Relaxed structures: P-6m2 GaSe(0001) on Cmcm BaPdS2(010)

6 cells of GaSe(0001) on 2 of BaPdS2(010), with [10-10] along [100]; the film is strained by +4.1% and −0.6% in the plane and −1.0% along its normal. The learned potential PET-MAD placed the film on the substrate, for up to three pairs of terminations. DFT then relaxed up to 6 Å on each side of the interface, with the rest of the substrate held and the rest of the film rigid, and the same atoms of each slab alone.

The interface (20 Ba, 48 Ga, 20 Pd, 40 S and 48 Se atoms), relaxed in r2SCAN+rVV10:
176
Lattice="0 6.7771 0 -11.2096 0 0 0 0 69.12" pbc="T T F"
Ba -9.815 3.394 6.64
Ba -4.21 3.394 6.64
S -7.008 1.616 6.974
S -1.403 1.616 6.974
S -7.008 5.174 6.977
S -1.403 5.174 6.977
Pd -8.404 0.006 8.028
Pd -5.609 0.007 8.024
Pd -2.799 0.006 8.028
Pd -0.004 0.007 8.024
S -9.808 1.62 9.095
S -4.203 1.62 9.095
S -9.81 5.168 9.095
S -4.205 5.168 9.095
Ba -7.004 3.389 9.672
Ba -1.399 3.389 9.672
Ba -9.808 0 11.798
Ba -4.204 0 11.798
S -7.006 1.78 12.375
S -1.401 1.78 12.375
S -7.006 4.997 12.375
S -1.401 4.997 12.375
Pd -8.407 3.389 13.403
Pd -5.605 3.389 13.403
Pd -2.802 3.389 13.403
Pd 0 3.389 13.403
S -9.808 1.78 14.431
S -4.204 1.78 14.431
S -9.808 4.997 14.431
S -4.204 4.997 14.431
Ba -7.006 0 15.008
Ba -1.401 0 15.008
Ba -9.808 3.389 17.132
Ba -4.204 3.389 17.132
S -7.006 1.609 17.708
S -1.401 1.609 17.708
S -7.006 5.168 17.708
S -1.401 5.168 17.708
Pd -8.407 0 18.736
Pd -5.605 0 18.736
Pd -2.802 0 18.736
Pd 0 0 18.736
S -9.808 1.609 19.765
S -4.204 1.609 19.765
S -9.808 5.168 19.765
S -4.204 5.168 19.765
Ba -7.006 3.389 20.341
Ba -1.401 3.389 20.341
Ba -9.808 0 22.465
Ba -4.204 0 22.465
S -7.006 1.78 23.042
S -1.401 1.78 23.042
S -7.006 4.997 23.042
S -1.401 4.997 23.042
Pd -8.407 3.389 24.07
Pd -5.605 3.389 24.07
Pd -2.802 3.389 24.07
Pd 0 3.389 24.07
S -9.808 1.78 25.098
S -4.204 1.78 25.098
S -9.808 4.997 25.098
S -4.204 4.997 25.098
Ba -7.006 0 25.675
Ba -1.401 0 25.675
Ba -9.794 3.388 27.811
Ba -4.224 3.386 27.809
S -1.403 1.599 28.348
S -1.402 5.17 28.343
S -7.006 1.602 28.402
S -7.007 5.161 28.399
Pd -2.803 6.771 29.421
Pd -0.001 6.772 29.422
Pd -8.413 6.771 29.456
Pd -5.601 6.77 29.455
S -9.821 1.587 30.482
S -4.192 1.585 30.482
S -9.824 5.179 30.486
S -4.191 5.178 30.486
Ba -1.411 3.389 30.781
Ba -7.008 3.379 30.881
Se -10.742 0.001 33.876
Se -7.001 0.011 33.9
Se -3.259 0.002 33.877
Se -8.865 3.393 33.963
Se -5.137 3.393 33.962
Se -1.395 3.402 34.111
Ga -8.877 5.656 35.049
Ga -5.124 5.656 35.049
Ga -10.701 2.167 35.089
Ga -7.001 2.22 35.094
Ga -3.3 2.168 35.089
Ga -1.395 5.719 35.099
Ga -10.728 2.232 37.521
Ga -7 2.231 37.524
Ga -3.272 2.232 37.521
Ga -8.87 5.632 37.496
Ga -5.13 5.632 37.496
Ga -1.396 5.635 37.521
Se -10.737 0.006 38.637
Se -7 0.006 38.637
Se -3.264 0.006 38.637
Se -8.869 3.394 38.637
Se -5.132 3.394 38.637
Se -1.396 3.394 38.637
Se -10.738 2.243 41.876
Se -7.002 2.243 41.876
Se -3.265 2.243 41.876
Se -8.87 5.632 41.876
Se -5.133 5.632 41.876
Se -1.397 5.632 41.876
Ga -8.87 1.089 43.005
Ga -5.133 1.089 43.005
Ga -1.397 1.089 43.005
Ga -10.738 4.477 43.005
Ga -7.001 4.477 43.005
Ga -3.265 4.477 43.005
Ga -8.87 1.09 45.438
Ga -5.133 1.09 45.438
Ga -1.397 1.09 45.438
Ga -10.738 4.479 45.438
Ga -7.001 4.479 45.438
Ga -3.265 4.479 45.438
Se -10.738 2.244 46.568
Se -7.002 2.244 46.568
Se -3.265 2.244 46.568
Se -8.87 5.633 46.568
Se -5.133 5.633 46.568
Se -1.397 5.633 46.568
Se -10.737 0.004 49.809
Se -7.001 0.004 49.809
Se -3.264 0.004 49.809
Se -8.869 3.393 49.809
Se -5.132 3.393 49.809
Se -1.396 3.393 49.809
Ga -10.737 2.236 50.941
Ga -7.001 2.236 50.941
Ga -3.264 2.236 50.941
Ga -8.869 5.625 50.941
Ga -5.132 5.625 50.941
Ga -1.396 5.625 50.941
Ga -10.737 2.238 53.375
Ga -7 2.238 53.375
Ga -3.264 2.238 53.375
Ga -8.868 5.627 53.375
Ga -5.132 5.627 53.375
Ga -1.395 5.627 53.375
Se -10.737 0.006 54.506
Se -7 0.006 54.506
Se -3.264 0.006 54.506
Se -8.869 3.394 54.506
Se -5.132 3.394 54.506
Se -1.396 3.394 54.506
Se -10.738 2.243 57.745
Se -7.002 2.243 57.745
Se -3.265 2.243 57.745
Se -8.87 5.632 57.745
Se -5.133 5.632 57.745
Se -1.397 5.632 57.745
Ga -8.869 1.087 58.878
Ga -5.132 1.087 58.878
Ga -1.396 1.087 58.878
Ga -10.737 4.476 58.878
Ga -7 4.476 58.878
Ga -3.264 4.476 58.878
Ga -8.872 1.09 61.321
Ga -5.135 1.09 61.321
Ga -1.399 1.09 61.321
Ga -10.74 4.479 61.321
Ga -7.004 4.479 61.321
Ga -3.267 4.479 61.321
Se -10.739 2.245 62.454
Se -7.003 2.245 62.454
Se -3.266 2.245 62.454
Se -8.871 5.634 62.454
Se -5.134 5.634 62.454
Se -1.398 5.634 62.454

The strained slab of P-6m2 GaSe(0001) alone (48 Ga and 48 Se atoms), relaxed in r2SCAN+rVV10:
96
Lattice="0 6.7771 0 -11.2096 0 0 0 0 43.2" pbc="T T F"
Se -10.739 0.005 7.337
Se -7.003 0.006 7.338
Se -3.266 0.005 7.338
Se -8.87 3.393 7.337
Se -5.134 3.394 7.337
Se -1.398 3.395 7.338
Ga -10.74 2.239 8.47
Ga -7.005 2.241 8.47
Ga -3.267 2.239 8.47
Ga -8.871 5.628 8.47
Ga -5.136 5.628 8.471
Ga -1.398 5.628 8.471
Ga -10.736 2.235 10.912
Ga -7 2.235 10.913
Ga -3.264 2.235 10.913
Ga -8.868 5.623 10.913
Ga -5.131 5.623 10.914
Ga -1.395 5.622 10.914
Se -10.737 0.003 12.046
Se -7.001 0.003 12.046
Se -3.264 0.003 12.046
Se -8.869 3.391 12.046
Se -5.133 3.391 12.046
Se -1.396 3.391 12.046
Se -10.738 2.24 15.286
Se -7.002 2.24 15.286
Se -3.265 2.24 15.286
Se -8.87 5.629 15.286
Se -5.134 5.629 15.286
Se -1.397 5.629 15.286
Ga -8.87 1.086 16.415
Ga -5.133 1.086 16.415
Ga -1.397 1.086 16.415
Ga -10.738 4.474 16.415
Ga -7.002 4.474 16.415
Ga -3.265 4.474 16.415
Ga -8.87 1.087 18.848
Ga -5.133 1.087 18.848
Ga -1.397 1.087 18.848
Ga -10.738 4.476 18.848
Ga -7.002 4.476 18.848
Ga -3.265 4.476 18.848
Se -10.738 2.242 19.977
Se -7.002 2.242 19.977
Se -3.265 2.242 19.977
Se -8.87 5.63 19.977
Se -5.134 5.63 19.977
Se -1.397 5.63 19.977
Se -10.738 0.001 23.219
Se -7.001 0.001 23.219
Se -3.264 0.001 23.219
Se -8.869 3.39 23.219
Se -5.133 3.39 23.219
Se -1.396 3.39 23.219
Ga -10.738 2.233 24.35
Ga -7.001 2.233 24.35
Ga -3.264 2.233 24.35
Ga -8.869 5.622 24.35
Ga -5.133 5.622 24.35
Ga -1.396 5.622 24.35
Ga -10.737 2.235 26.785
Ga -7.001 2.235 26.785
Ga -3.264 2.235 26.785
Ga -8.869 5.624 26.785
Ga -5.132 5.624 26.785
Ga -1.396 5.624 26.785
Se -10.737 0.003 27.916
Se -7.001 0.003 27.916
Se -3.264 0.003 27.916
Se -8.869 3.391 27.916
Se -5.133 3.391 27.916
Se -1.396 3.391 27.916
Se -10.738 2.24 31.155
Se -7.002 2.24 31.155
Se -3.265 2.24 31.155
Se -8.87 5.629 31.155
Se -5.134 5.629 31.155
Se -1.397 5.629 31.155
Ga -8.869 1.084 32.287
Ga -5.133 1.084 32.287
Ga -1.396 1.084 32.287
Ga -10.737 4.473 32.287
Ga -7.001 4.473 32.287
Ga -3.264 4.473 32.287
Ga -8.872 1.087 34.73
Ga -5.136 1.087 34.73
Ga -1.399 1.087 34.73
Ga -10.741 4.476 34.73
Ga -7.004 4.476 34.73
Ga -3.267 4.476 34.73
Se -10.739 2.242 35.864
Se -7.003 2.242 35.864
Se -3.266 2.242 35.864
Se -8.871 5.631 35.864
Se -5.135 5.631 35.864
Se -1.398 5.631 35.864

The interface (20 Ba, 48 Ga, 20 Pd, 40 S and 48 Se atoms), relaxed in r2SCAN+rVV10:
176
Lattice="0 6.7771 0 -11.2096 0 0 0 0 69.12" pbc="T T F"
Ba -9.815 3.394 6.639
Ba -4.21 3.394 6.639
S -7.008 1.616 6.973
S -1.403 1.616 6.973
S -7.008 5.174 6.976
S -1.403 5.174 6.976
Pd -8.404 0.006 8.027
Pd -5.609 0.007 8.023
Pd -2.799 0.006 8.027
Pd -0.004 0.007 8.023
S -9.808 1.62 9.094
S -4.203 1.62 9.094
S -9.81 5.168 9.094
S -4.205 5.168 9.094
Ba -7.004 3.389 9.671
Ba -1.399 3.389 9.671
Ba -9.808 0 11.797
Ba -4.204 0 11.797
S -7.006 1.78 12.374
S -1.401 1.78 12.374
S -7.006 4.997 12.374
S -1.401 4.997 12.374
Pd -8.407 3.389 13.402
Pd -5.605 3.389 13.402
Pd -2.802 3.389 13.402
Pd 0 3.389 13.402
S -9.808 1.78 14.43
S -4.204 1.78 14.43
S -9.808 4.997 14.43
S -4.204 4.997 14.43
Ba -7.006 0 15.007
Ba -1.401 0 15.007
Ba -9.808 3.389 17.131
Ba -4.204 3.389 17.131
S -7.006 1.609 17.707
S -1.401 1.609 17.707
S -7.006 5.168 17.707
S -1.401 5.168 17.707
Pd -8.407 0 18.735
Pd -5.605 0 18.735
Pd -2.802 0 18.735
Pd 0 0 18.735
S -9.808 1.609 19.764
S -4.204 1.609 19.764
S -9.808 5.168 19.764
S -4.204 5.168 19.764
Ba -7.006 3.389 20.34
Ba -1.401 3.389 20.34
Ba -9.808 0 22.464
Ba -4.204 0 22.464
S -7.006 1.78 23.041
S -1.401 1.78 23.041
S -7.006 4.997 23.041
S -1.401 4.997 23.041
Pd -8.407 3.389 24.069
Pd -5.605 3.389 24.069
Pd -2.802 3.389 24.069
Pd 0 3.389 24.069
S -9.808 1.78 25.097
S -4.204 1.78 25.097
S -9.808 4.997 25.097
S -4.204 4.997 25.097
Ba -7.006 0 25.674
Ba -1.401 0 25.674
Ba -9.784 3.387 27.812
Ba -4.215 3.387 27.807
S -1.396 1.598 28.346
S -1.395 5.171 28.344
S -7.001 1.604 28.4
S -7.002 5.164 28.4
Pd -11.204 6.773 29.423
Pd -2.796 6.772 29.42
Pd -8.407 6.773 29.457
Pd -5.595 6.773 29.453
S -9.816 1.59 30.482
S -4.185 1.587 30.481
S -9.816 5.18 30.486
S -4.186 5.18 30.484
Ba -1.406 3.385 30.78
Ba -6.984 3.38 30.88
Se -10.646 0.004 33.872
Se -6.906 0.012 33.898
Se -3.162 0.005 33.878
Se -8.77 3.396 33.969
Se -5.041 3.397 33.954
Se -1.298 3.405 34.109
Ga -5.029 5.656 35.046
Ga -10.607 2.167 35.088
Ga -6.901 2.222 35.092
Ga -3.205 2.175 35.087
Ga -8.783 5.662 35.051
Ga -1.297 5.721 35.098
Ga -10.632 2.237 37.52
Ga -6.904 2.236 37.523
Ga -3.176 2.237 37.52
Ga -8.774 5.638 37.496
Ga -5.034 5.638 37.494
Ga -1.299 5.641 37.521
Se -10.64 0.01 38.636
Se -6.904 0.01 38.636
Se -3.167 0.01 38.636
Se -8.772 3.399 38.636
Se -5.036 3.399 38.636
Se -1.299 3.399 38.636
Se -8.771 1.158 41.877
Se -5.035 1.158 41.877
Se -1.298 1.158 41.877
Se -10.64 4.547 41.877
Se -6.903 4.547 41.877
Se -3.167 4.547 41.877
Ga -10.64 0.002 43.009
Ga -6.903 0.002 43.009
Ga -3.167 0.002 43.009
Ga -8.771 3.391 43.009
Ga -5.035 3.391 43.009
Ga -1.298 3.391 43.009
Ga -10.639 0.004 45.443
Ga -6.903 0.004 45.443
Ga -3.166 0.004 45.443
Ga -8.771 3.392 45.443
Ga -5.035 3.392 45.443
Ga -1.298 3.392 45.443
Se -8.771 1.16 46.574
Se -5.035 1.16 46.574
Se -1.298 1.16 46.574
Se -10.639 4.549 46.574
Se -6.903 4.549 46.574
Se -3.166 4.549 46.574
Se -10.64 0.009 49.813
Se -6.904 0.009 49.813
Se -3.167 0.009 49.813
Se -8.772 3.398 49.813
Se -5.036 3.398 49.813
Se -1.299 3.398 49.813
Ga -10.64 2.243 50.943
Ga -6.904 2.243 50.943
Ga -3.167 2.243 50.943
Ga -8.772 5.632 50.943
Ga -5.036 5.632 50.943
Ga -1.299 5.632 50.943
Ga -10.64 2.244 53.376
Ga -6.904 2.244 53.376
Ga -3.167 2.244 53.376
Ga -8.772 5.633 53.376
Ga -5.036 5.633 53.376
Ga -1.299 5.633 53.376
Se -10.64 0.01 54.505
Se -6.904 0.01 54.505
Se -3.167 0.01 54.505
Se -8.772 3.399 54.505
Se -5.036 3.399 54.505
Se -1.299 3.399 54.505
Se -8.771 1.158 57.746
Se -5.035 1.158 57.746
Se -1.298 1.158 57.746
Se -10.64 4.547 57.746
Se -6.903 4.547 57.746
Se -3.167 4.547 57.746
Ga -10.639 0.002 58.879
Ga -6.902 0.002 58.879
Ga -3.166 0.002 58.879
Ga -8.77 3.39 58.879
Ga -5.034 3.39 58.879
Ga -1.297 3.39 58.879
Ga -10.642 0.007 61.323
Ga -6.905 0.007 61.323
Ga -3.169 0.007 61.323
Ga -8.774 3.395 61.323
Ga -5.037 3.395 61.323
Ga -1.301 3.395 61.323
Se -8.773 1.162 62.456
Se -5.036 1.162 62.456
Se -1.3 1.162 62.456
Se -10.641 4.551 62.456
Se -6.904 4.551 62.456
Se -3.168 4.551 62.456

The strained slab of P-6m2 GaSe(0001) alone (48 Ga and 48 Se atoms), relaxed in r2SCAN+rVV10:
96
Lattice="0 6.7771 0 -11.2096 0 0 0 0 43.2" pbc="T T F"
Se -10.639 0.007 7.336
Se -6.903 0.007 7.337
Se -3.167 0.007 7.337
Se -8.771 3.394 7.336
Se -5.035 3.395 7.336
Se -1.299 3.397 7.337
Ga -10.642 2.241 8.469
Ga -6.904 2.24 8.47
Ga -3.167 2.241 8.47
Ga -8.772 5.628 8.469
Ga -5.036 5.629 8.469
Ga -1.299 5.631 8.469
Ga -10.638 2.238 10.911
Ga -6.902 2.238 10.911
Ga -3.165 2.238 10.912
Ga -8.77 5.627 10.911
Ga -5.033 5.627 10.911
Ga -1.297 5.627 10.912
Se -10.639 0.006 12.044
Se -6.902 0.006 12.044
Se -3.166 0.006 12.044
Se -8.771 3.395 12.044
Se -5.034 3.395 12.044
Se -1.298 3.395 12.044
Se -8.77 1.154 15.285
Se -5.033 1.154 15.285
Se -1.297 1.154 15.285
Se -10.638 4.543 15.285
Se -6.902 4.543 15.285
Se -3.165 4.543 15.285
Ga -8.77 3.387 16.416
Ga -5.033 3.387 16.416
Ga -1.297 3.387 16.416
Ga -10.638 6.775 16.416
Ga -6.901 6.775 16.416
Ga -3.165 6.775 16.416
Ga -10.638 0 18.851
Ga -6.901 0 18.851
Ga -3.165 0 18.851
Ga -8.769 3.388 18.851
Ga -5.033 3.388 18.851
Ga -1.296 3.388 18.851
Se -8.77 1.156 19.982
Se -5.033 1.156 19.982
Se -1.296 1.156 19.982
Se -10.638 4.545 19.982
Se -6.901 4.545 19.982
Se -3.165 4.545 19.982
Se -10.639 0.005 23.221
Se -6.902 0.005 23.221
Se -3.166 0.005 23.221
Se -8.771 3.394 23.221
Se -5.034 3.394 23.221
Se -1.298 3.394 23.221
Ga -10.639 2.239 24.35
Ga -6.902 2.239 24.35
Ga -3.166 2.239 24.35
Ga -8.771 5.628 24.35
Ga -5.034 5.628 24.35
Ga -1.298 5.628 24.35
Ga -10.639 2.241 26.783
Ga -6.902 2.241 26.783
Ga -3.166 2.241 26.783
Ga -8.771 5.629 26.783
Ga -5.034 5.629 26.783
Ga -1.297 5.629 26.783
Se -10.639 0.006 27.913
Se -6.902 0.006 27.913
Se -3.166 0.006 27.913
Se -8.771 3.395 27.913
Se -5.034 3.395 27.913
Se -1.298 3.395 27.913
Se -8.77 1.154 31.154
Se -5.033 1.154 31.154
Se -1.297 1.154 31.154
Se -10.638 4.543 31.154
Se -6.902 4.543 31.154
Se -3.165 4.543 31.154
Ga -8.769 3.387 32.287
Ga -5.032 3.387 32.287
Ga -1.296 3.387 32.287
Ga -10.637 6.775 32.287
Ga -6.9 6.775 32.287
Ga -3.164 6.775 32.287
Ga -10.64 0.003 34.73
Ga -6.904 0.003 34.73
Ga -3.167 0.003 34.73
Ga -8.772 3.391 34.73
Ga -5.035 3.391 34.73
Ga -1.299 3.391 34.73
Se -8.771 1.158 35.864
Se -5.034 1.158 35.864
Se -1.298 1.158 35.864
Se -10.639 4.546 35.864
Se -6.903 4.546 35.864
Se -3.166 4.546 35.864
